Relaxed surfaces of Th3Pd3Sb4 (I-43d)

Miller indices refer to the conventional cell with roughly a = 9.9 Å. A slab's termination, or an adsorbate's site, needn't be the most stable one. Unless it was free, the lattice is the bulk crystal's, which may come from another functional.

A (110) slab (12 Pd, 16 Sb and 12 Th atoms), relaxed in r2SCAN:
40
Lattice="8.5843 0 0 -2.8614 8.0934 0 0 0 29.6381" pbc="T T F"
Sb 5.13 3.761 7.872
Sb 0.843 1.274 8.88
Pd -0.896 3.612 8.851
Th 2.128 4.313 8.899
Th -2.142 6.173 9.622
Pd 3.578 1.968 9.664
Sb 1.035 7.366 9.922
Th 6.449 1.568 10.46
Pd 3.527 6.527 10.576
Sb 0.031 4.043 11.349
Sb 4.355 4.012 11.324
Th 2.175 1.48 12.146
Pd -0.652 6.571 12.166
Sb 5.304 7.428 12.484
Pd -0.703 2.023 13.086
Th 2.181 6.053 13.079
Sb 5.259 1.326 13.635
Pd 3.602 3.528 13.941
Th 6.457 4.545 13.94
Sb 0.983 3.366 14.815
Sb -0.448 7.413 14.823
Th 7.887 0.498 15.698
Pd 2.172 7.574 15.697
Sb 3.828 5.373 16.003
Th 3.612 2.006 16.56
Pd -2.134 6.07 16.552
Sb 6.735 3.381 17.154
Pd 0.778 2.524 17.472
Th 0.744 5.527 17.492
Sb -1.4 8.089 18.289
Sb 2.924 8.058 18.314
Pd 4.958 2.48 19.062
Th 5.019 5.615 19.178
Sb 2.466 3.319 19.717
Th -0.711 2.127 20.016
Pd 2.147 6.015 19.974
Th 3.559 0.267 20.74
Sb -0.588 5.321 20.758
Pd -2.326 7.658 20.787
Sb 3.699 7.808 21.766

A (110) slab (12 Pd, 16 Sb and 12 Th atoms), relaxed in r2SCAN with the first 15 atoms held:
40
Lattice="8.5843 0 0 -2.8614 8.0934 0 0 0 28.762" pbc="T T F"
Th 2.146 1.518 12.191
Pd -0.715 6.576 12.191
Sb 5.243 7.415 12.49
Pd -0.715 2.023 13.067
Th 2.146 6.07 13.067
Sb 5.243 1.345 13.644
Pd 3.577 3.541 13.943
Th 6.438 4.553 13.943
Sb 0.951 3.38 14.819
Sb -0.48 7.427 14.819
Th 7.869 0.506 15.695
Pd 2.146 7.588 15.695
Sb 3.812 5.392 15.994
Th 3.577 2.023 16.571
Pd -2.146 6.07 16.571
Sb 4.132 6.239 7.581
Sb 5.178 3.505 7.692
Pd -0.979 3.545 8.866
Th 2.016 4.398 8.947
Sb 0.912 1.354 8.957
Pd 3.602 2.041 9.618
Th -2.076 6.22 9.602
Sb 0.984 7.419 10.073
Th 6.441 1.506 10.448
Pd 3.584 6.6 10.404
Sb 4.328 4.055 11.323
Sb -0.027 4.053 11.375
Sb 6.667 3.377 17.152
Pd 0.723 2.584 17.477
Th 0.721 5.566 17.456
Sb 1.343 0.025 18.198
Sb 2.921 8.086 18.46
Th 5.053 5.521 19.177
Pd 5.026 2.511 19.27
Sb 2.45 3.379 19.625
Pd 1.948 6.038 19.925
Th -0.712 2.252 20.031
Th 3.279 0.424 20.576
Pd -2.296 7.762 20.752
Sb -0.62 5.382 20.863

A (211) slab (18 Pd, 24 Sb and 18 Th atoms), relaxed in r2SCAN with the first 20 atoms held:
60
Lattice="8.5843 0 0 0 14.0181 0 0 0 26.921" pbc="T T F"
Sb 8.105 1.175 11.857
Sb 3.812 5.834 11.857
Th 5.008 2.628 12.029
Th 0.715 4.381 12.029
Pd 2.146 1.752 12.535
Pd 6.438 5.257 12.535
Th 2.146 8.761 12.535
Th 6.438 12.266 12.535
Pd 7.869 9.637 13.041
Pd 3.577 11.39 13.041
Sb 3.812 0 13.892
Sb 8.105 7.009 13.892
Sb 5.243 9.338 13.88
Sb 0.951 11.689 13.88
Pd 6.438 0.876 14.053
Pd 2.146 6.133 14.053
Sb 2.87 3.505 14.558
Sb 7.162 3.505 14.558
Th 0.715 0.876 15.064
Th 5.008 6.133 15.064
Sb 5.032 8.198 7.636
Sb 0.74 12.83 7.636
Th 2.041 9.754 8.201
Th 6.333 11.273 8.201
Pd 7.628 8.855 8.541
Pd 3.336 12.172 8.541
Th 8.012 1.665 8.77
Th 3.72 5.344 8.77
Pd 5.095 2.656 9.185
Pd 0.803 4.353 9.185
Sb 0.964 7.014 9.565
Sb 5.256 14.013 9.565
Sb 2.45 2.316 9.68
Sb 6.742 4.693 9.68
Pd 3.57 7.957 10.054
Pd 7.862 13.07 10.054
Sb 4.276 10.539 10.562
Sb 8.568 10.488 10.562
Th 6.444 7.857 11.01
Th 2.152 13.17 11.01
Sb 2.426 8.197 15.823
Sb 6.718 12.83 15.823
Th 7.923 9.607 16.161
Th 3.63 11.42 16.161
Pd 5.108 8.753 16.547
Pd 0.816 12.274 16.547
Th 4.945 1.815 16.553
Th 0.653 5.194 16.553
Pd 2.073 2.573 17.022
Pd 6.365 4.436 17.022
Sb 7.959 2.212 17.946
Sb 3.666 4.797 17.946
Pd 0.704 7.828 17.883
Pd 4.996 13.2 17.883
Sb 2.384 0.063 18.081
Sb 6.676 6.946 18.081
Sb 1.445 10.49 18.69
Sb 5.737 10.537 18.69
Th 3.65 8.009 18.79
Th 7.942 13.018 18.79

A (321) slab (24 Pd, 32 Sb and 24 Th atoms), relaxed in r2SCAN with the first 36 atoms held:
80
Lattice="8.5843 0 0 -2.8614 21.413 0 0 0 26.2167" pbc="T T F"
Pd 5.008 14.721 11.121
Th 3.577 17.398 11.121
Th 5.008 0.382 11.453
Th 6.438 5.736 11.453
Sb 0.009 8.412 11.453
Sb 4.301 8.412 11.453
Pd -0.715 11.089 11.453
Sb 5.243 11.98 11.46
Pd 0.715 16.442 11.453
Th 0.715 2.103 11.784
Pd -0.715 20.839 11.784
Sb 3.812 3.563 11.889
Sb 2.382 14.269 11.889
Sb -1.91 16.577 12.333
Pd 6.438 2.868 12.446
Th 2.146 10.898 12.446
Sb 0.951 18.862 12.785
Th 2.146 6.309 13.108
Pd 3.577 19.692 13.108
Sb -0.48 12.753 13.658
Pd -0.715 7.074 13.771
Th 6.438 9.751 13.771
Sb 2.87 0.765 14.102
Sb 7.162 0.765 14.102
Pd 2.146 3.441 14.102
Sb -0.48 4.332 14.11
Pd 3.577 8.795 14.102
Th 5.008 14.148 14.102
Th -2.146 19.501 14.102
Pd 2.146 13.192 14.433
Th 0.715 15.869 14.433
Sb 5.243 6.622 14.538
Sb 3.812 17.328 14.538
Sb 0.951 8.93 14.982
Th 5.008 3.25 15.095
Pd -2.146 16.633 15.095
Sb 5.054 6.629 8.217
Th 4.941 21.403 8.296
Sb 2.387 19.551 8.626
Pd 4.998 0.908 8.709
Sb 5.702 15.853 8.675
Th 3.669 3.649 8.752
Sb 1.358 15.975 8.791
Sb 2.37 0.434 9.028
Pd 0.77 2.592 9.025
Th 2.21 8.217 9.034
Th 3.353 13.555 8.993
Pd 5.143 18.58 9.002
Sb 0.844 11.272 9.1
Pd 7.602 7.165 9.22
Th 6.328 9.666 9.275
Sb 6.704 2.825 9.551
Pd 3.58 10.67 9.658
Th -0.571 18.409 9.723
Sb 0.961 5.202 9.768
Th -0.682 14.025 10.426
Pd 3.565 5.954 10.53
Sb 5.296 20.327 11.114
Sb 3.798 11.225 15.493
Pd 6.449 11.901 15.689
Th 2.099 20.069 15.726
Pd -0.87 20.744 16.342
Th 0.639 2.098 16.401
Sb 2.469 5.225 16.377
Th 0.66 11.912 16.624
Pd 2.048 17.241 16.567
Pd 6.39 1.265 16.732
Th -0.642 6.5 16.677
Sb -1.53 14.455 16.807
Th 3.73 8.264 16.923
Sb 2.772 14.495 16.869
Sb -0.538 18.078 16.908
Pd 5.207 5.5 16.965
Sb 5.082 20.29 17.178
Sb 6.678 9.569 17.333
Sb 3.683 1.227 17.354
Th 5.018 16.861 17.455
Pd 0.862 9.004 17.58
Pd 0.603 4.369 18.089
Sb 6.64 3.6 18.208

A (310) slab (24 Pd, 32 Sb and 24 Th atoms), relaxed in r2SCAN with the first 30 atoms held:
80
Lattice="9.9123 0 0 -4.9562 15.6727 0 0 0 28.1582" pbc="T T F"
Th 2.478 1.959 12.512
Th 4.956 5.877 12.512
Sb 9.081 1.042 12.636
Sb 6.603 8.878 12.636
Sb 0.831 11.487 12.646
Pd -3.717 14.889 12.904
Th 1.239 14.889 12.904
Sb 5.787 2.618 13.162
Sb 1.647 5.227 13.171
Sb 4.125 13.064 13.171
Th 0 8.228 13.295
Th -2.478 12.146 13.295
Pd 7.434 6.661 14.079
Pd 4.956 10.579 14.079
Sb 3.309 8.353 14.213
Th -1.239 3.918 14.471
Pd 3.717 3.918 14.471
Sb -1.647 15.157 14.729
Pd 7.434 1.175 14.863
Pd 0 12.93 14.863
Th 2.478 11.363 15.646
Th 4.956 15.281 15.646
Sb 1.647 2.609 15.771
Sb 5.787 5.218 15.78
Sb -0.831 10.445 15.771
Pd 1.239 8.62 16.038
Th 6.195 8.62 16.038
Sb -0.831 6.795 16.306
Sb 5.787 12.022 16.296
Sb 1.647 14.631 16.306
Sb 8.253 5.069 8.023
Pd -0.211 7.299 8.176
Pd 8.661 0.727 8.55
Th 3.588 0.903 8.538
Sb 3.266 12.094 8.47
Pd 4.863 9.702 8.842
Pd -2.336 13.902 8.793
Sb 0.876 2.117 9.349
Sb 1.504 15.146 9.319
Sb 4.061 7.178 9.361
Th 0.149 12.105 9.477
Th -2.533 8.091 9.558
Th 1.254 5.435 9.785
Sb -3.194 11.447 9.763
Pd 6.185 5.493 9.901
Sb 4.169 3.646 9.968
Sb 0.804 8.966 9.979
Th 4.951 14.392 10.123
Th 7.504 2.762 10.193
Pd 4.99 1.156 10.984
Pd 2.443 13.033 10.972
Th 3.725 10.165 11.233
Sb -1.616 14.622 11.212
Pd -1.252 10.204 11.381
Sb -1.618 5.709 11.624
Pd 0.06 3.477 11.738
Pd 2.464 7.442 11.682
Th 4.947 1.989 16.453
Th 2.516 5.852 16.535
Pd 0.039 4.327 17.16
Pd 2.419 0.359 17.267
Sb 8.347 2.138 17.491
Pd 3.693 13.271 17.586
Th -1.276 13.362 17.659
Pd 5.047 6.771 17.926
Sb 3.254 8.778 17.888
Pd -2.48 10.568 17.945
Th 7.403 5.24 18.617
Th -0.022 8.821 18.718
Pd 6.108 2.398 18.928
Th 1.601 2.548 19.069
Sb 4.192 4.339 19.1
Sb 1.463 12.252 19.104
Sb -4.261 14.606 19.087
Th 4.84 11.149 19.255
Th 2.326 15.289 19.265
Sb 4.167 0.483 19.486
Sb 0.573 5.66 19.545
Sb 6.724 8.496 19.56
Pd 2.259 9.945 20.06

A (100) slab (18 Pd, 24 Sb and 18 Th atoms), relaxed in r2SCAN with the first 24 atoms held:
60
Lattice="9.9123 0 0 0 9.9123 0 0 0 30.4885" pbc="T T F"
Sb 5.787 5.787 12.766
Sb 4.125 9.081 12.766
Th 4.956 2.478 13.174
Pd 0 7.434 13.174
Sb 8.265 1.647 13.582
Sb 1.647 3.309 13.582
Th 1.239 0 14.413
Pd 6.195 0 14.413
Pd 3.717 4.956 14.413
Th 8.673 4.956 14.413
Sb 1.647 6.603 15.244
Sb 8.265 8.265 15.244
Pd 0 2.478 15.652
Th 4.956 7.434 15.652
Sb 4.125 0.831 16.06
Sb 5.787 4.125 16.06
Th 7.434 1.239 16.891
Th 2.478 3.717 16.891
Pd 7.434 6.195 16.891
Pd 2.478 8.673 16.891
Sb 0.831 0.831 17.722
Sb 9.081 4.125 17.722
Pd 4.956 2.478 18.13
Th 0 7.434 18.13
Sb 8.926 4.177 7.992
Pd 4.907 2.343 8.389
Th 9.707 7.153 8.451
Sb 3.243 6.667 8.566
Sb 6.622 8.161 8.559
Th 6.106 4.934 9.448
Th 3.954 9.846 9.544
Pd 1.226 5.01 9.626
Pd 8.627 9.744 9.639
Sb 6.694 1.651 10.25
Sb 3.205 3.261 10.216
Th 9.856 2.513 10.717
Pd 4.956 7.411 10.702
Sb 0.917 9.121 11.017
Sb 9.042 5.759 11.185
Th 2.482 6.19 11.891
Th 7.444 8.671 11.903
Pd 2.517 1.236 11.96
Pd 7.386 3.716 11.982
Sb 3.277 6.621 18.497
Sb 6.634 8.248 18.497
Th 3.681 0.021 19.39
Th 6.23 4.936 19.39
Pd 1.203 4.982 19.356
Pd 8.709 9.887 19.356
Sb 6.557 1.467 20.335
Sb 3.354 3.489 20.334
Th 0 2.478 20.385
Pd 4.955 7.435 20.481
Sb 9.127 5.738 21.303
Sb 0.785 9.13 21.303
Pd 2.336 1.362 21.529
Pd 7.575 3.595 21.528
Th 2.405 6.389 21.653
Th 7.506 8.478 21.652
Sb 4.959 7.428 23.087

A (411) slab (30 Pd, 40 Sb and 30 Th atoms), relaxed in r2SCAN with the first 38 atoms held:
100
Lattice="14.0181 0 0 -7.0091 14.8685 0 0 0 27.8859" pbc="T T F"
Pd 0.876 5.782 11.899
Th -4.381 13.216 11.899
Sb 7.009 4.135 12.198
Pd 11.39 0 12.483
Th 6.133 7.434 12.483
Sb 11.689 2.755 12.575
Sb 3.505 5.223 12.582
Sb 8.184 10.189 12.575
Pd -1.752 11.977 12.775
Th 5.257 11.977 12.775
Pd 6.133 1.652 13.067
Th -2.628 9.086 13.067
Sb 0 0.005 13.366
Th 0.876 3.304 13.651
Sb -1.175 6.059 13.744
Pd 2.628 10.738 13.651
Sb 2.329 13.493 13.744
Sb 3.505 1.093 13.751
Th 1.752 7.847 13.943
Pd 8.761 7.847 13.943
Th 9.637 4.956 14.235
Pd 7.885 12.39 14.235
Sb 0 10.743 14.534
Pd 4.381 6.608 14.819
Th -0.876 14.042 14.819
Sb 8.184 1.929 14.912
Sb 4.68 9.363 14.912
Sb -3.505 11.832 14.919
Pd -1.752 3.717 15.111
Th 5.257 3.717 15.111
Th 11.39 0.826 15.403
Pd -0.876 8.26 15.403
Sb 7.009 6.613 15.702
Pd 2.628 2.478 15.987
Th 7.885 9.912 15.987
Sb 2.329 5.233 16.08
Sb -3.505 7.701 16.087
Sb 5.834 12.667 16.08
Sb 1.147 11.815 7.818
Sb 4.707 4.432 7.947
Pd 4.409 1.587 8.115
Pd 5.292 13.588 8.284
Th -1.653 13.628 8.406
Sb 7.121 1.591 8.476
Th 4.163 10.984 8.667
Sb 2.207 0.236 8.908
Sb 5.904 7.78 8.946
Sb 10.633 2.947 9.04
Th 7.743 4.613 9.011
Pd -4.29 12.423 9.216
Pd 1.837 9.592 9.332
Th 2.78 6.508 9.633
Th 8.715 9.482 9.578
Pd 0.836 13.957 9.671
Sb 7.086 12.314 9.753
Th 13.128 0.903 10.129
Sb 1.101 3.633 10.164
Sb -2.296 10.916 10.153
Sb 3.454 13.64 10.228
Pd -2.674 8.23 10.364
Pd 5.304 5.446 10.472
Th -1.724 5.223 10.594
Th 4.336 2.459 10.673
Sb -0.009 8.107 10.76
Pd 6.072 9.92 10.756
Sb 9.314 6.795 11.301
Th 0.861 11.512 11.262
Pd 9.617 4.091 11.38
Th 8.744 1.26 11.517
Sb 3.501 9.289 11.464
Sb -1.161 14.321 11.472
Pd 1.724 1.242 11.551
Th -5.228 14.417 16.226
Pd 1.727 14.43 16.288
Pd 7.808 4.131 16.58
Th 2.561 11.582 16.662
Th -0.83 5.706 17.04
Sb 0.08 2.482 17.086
Pd -2.593 13.241 17.06
Sb 4.672 1.087 17.334
Th -1.785 10.507 17.312
Sb 10.465 3.737 17.42
Pd 5.295 10.266 17.395
Sb 0.985 8.459 17.476
Pd 13.158 0.016 17.556
Th 4.244 7.546 17.797
Pd 9.505 9.237 18.132
Th 7.924 1.552 18.161
Sb -0.084 13.346 18.206
Th 8.587 6.388 18.348
Sb -4.744 12.008 18.517
Sb 3.509 14.432 18.502
Pd 1.818 5.973 18.577
Th 2.905 3.343 18.677
Sb 5.929 4.261 18.732
Pd 0.848 10.866 18.665
Th 5.926 12.338 19.239
Sb 7.036 9.279 19.371
Sb 3.55 10.228 19.573
Pd 6.216 6.739 19.706

A (111) slab (24 Pd, 32 Sb and 24 Th atoms), relaxed in r2SCAN with the first 30 atoms held:
80
Lattice="14.0181 0 0 7.0091 12.14 0 0 0 26.3589" pbc="T T F"
Sb 0 0 11.395
Th 6.133 1.518 12.102
Th 9.637 4.553 12.102
Th 5.257 6.07 12.102
Pd 12.266 6.07 12.102
Pd 16.647 7.588 12.102
Pd 13.142 10.623 12.102
Sb 12.843 3.368 12.338
Sb 18.698 9.438 12.338
Sb 10.514 11.474 12.338
Sb 14.018 8.093 12.826
Th 11.39 0.506 13.533
Th 1.752 2.023 13.533
Pd 8.761 2.023 13.533
Pd 4.381 3.541 13.533
Pd 7.885 6.576 13.533
Th 7.885 9.611 13.533
Sb 16.348 5.392 13.768
Sb 10.514 7.427 13.768
Sb 15.193 11.462 13.768
Sb 7.009 4.047 14.257
Pd 13.142 2.529 14.964
Th 13.142 5.564 14.964
Th 16.647 8.599 14.964
Th 12.266 10.117 14.964
Pd 19.275 10.117 14.964
Pd 9.637 11.634 14.964
Sb 4.68 1.345 15.199
Sb 10.514 3.38 15.199
Sb 5.834 7.415 15.199
Sb 15.097 3.112 7.918
Sb 9.164 9.65 7.918
Sb 17.793 11.519 7.918
Pd 15.727 5.848 8.029
Pd 11.219 7.736 8.029
Pd 15.108 10.697 8.029
Th 8.128 1.362 8.188
Th 4.125 4.42 8.188
Th 8.775 6.358 8.188
Sb 14.018 8.093 8.433
Pd 5.353 1.999 9.216
Pd 9.61 3.636 9.216
Pd 6.064 6.504 9.216
Th 2.737 0.474 9.271
Th 12.239 2.134 9.271
Th 6.051 9.532 9.271
Sb 11.711 5.401 9.383
Sb 17.503 7.442 9.383
Sb 12.84 11.437 9.383
Sb 7.009 4.047 9.982
Th 14.859 5.571 10.636
Th 11.413 8.626 10.636
Th 15.782 10.083 10.636
Pd 14.91 2.49 10.653
Pd 8.72 10.123 10.653
Pd 18.425 11.667 10.653
Sb 9.418 1.368 10.986
Sb 3.485 3.3 10.986
Sb 8.124 7.472 10.986
Sb 0 0 15.773
Th 7.795 1.494 16.367
Th 4.405 4.642 16.367
Th 8.827 6.004 16.367
Pd 15.794 6.116 16.376
Pd 11.417 7.544 16.376
Pd 14.843 10.62 16.376
Sb 15.248 3.301 16.822
Sb 9.253 9.424 16.822
Sb 17.553 11.555 16.822
Sb 14.018 8.093 16.956
Th 2.867 0.388 17.615
Th 12.248 2.289 17.615
Th 5.912 9.463 17.615
Pd 5.326 2.162 17.687
Pd 9.483 3.532 17.687
Pd 6.218 6.446 17.687
Sb 11.67 5.305 18.022
Sb 17.607 7.454 18.022
Sb 12.777 11.521 18.022
Sb 7.009 4.047 18.648
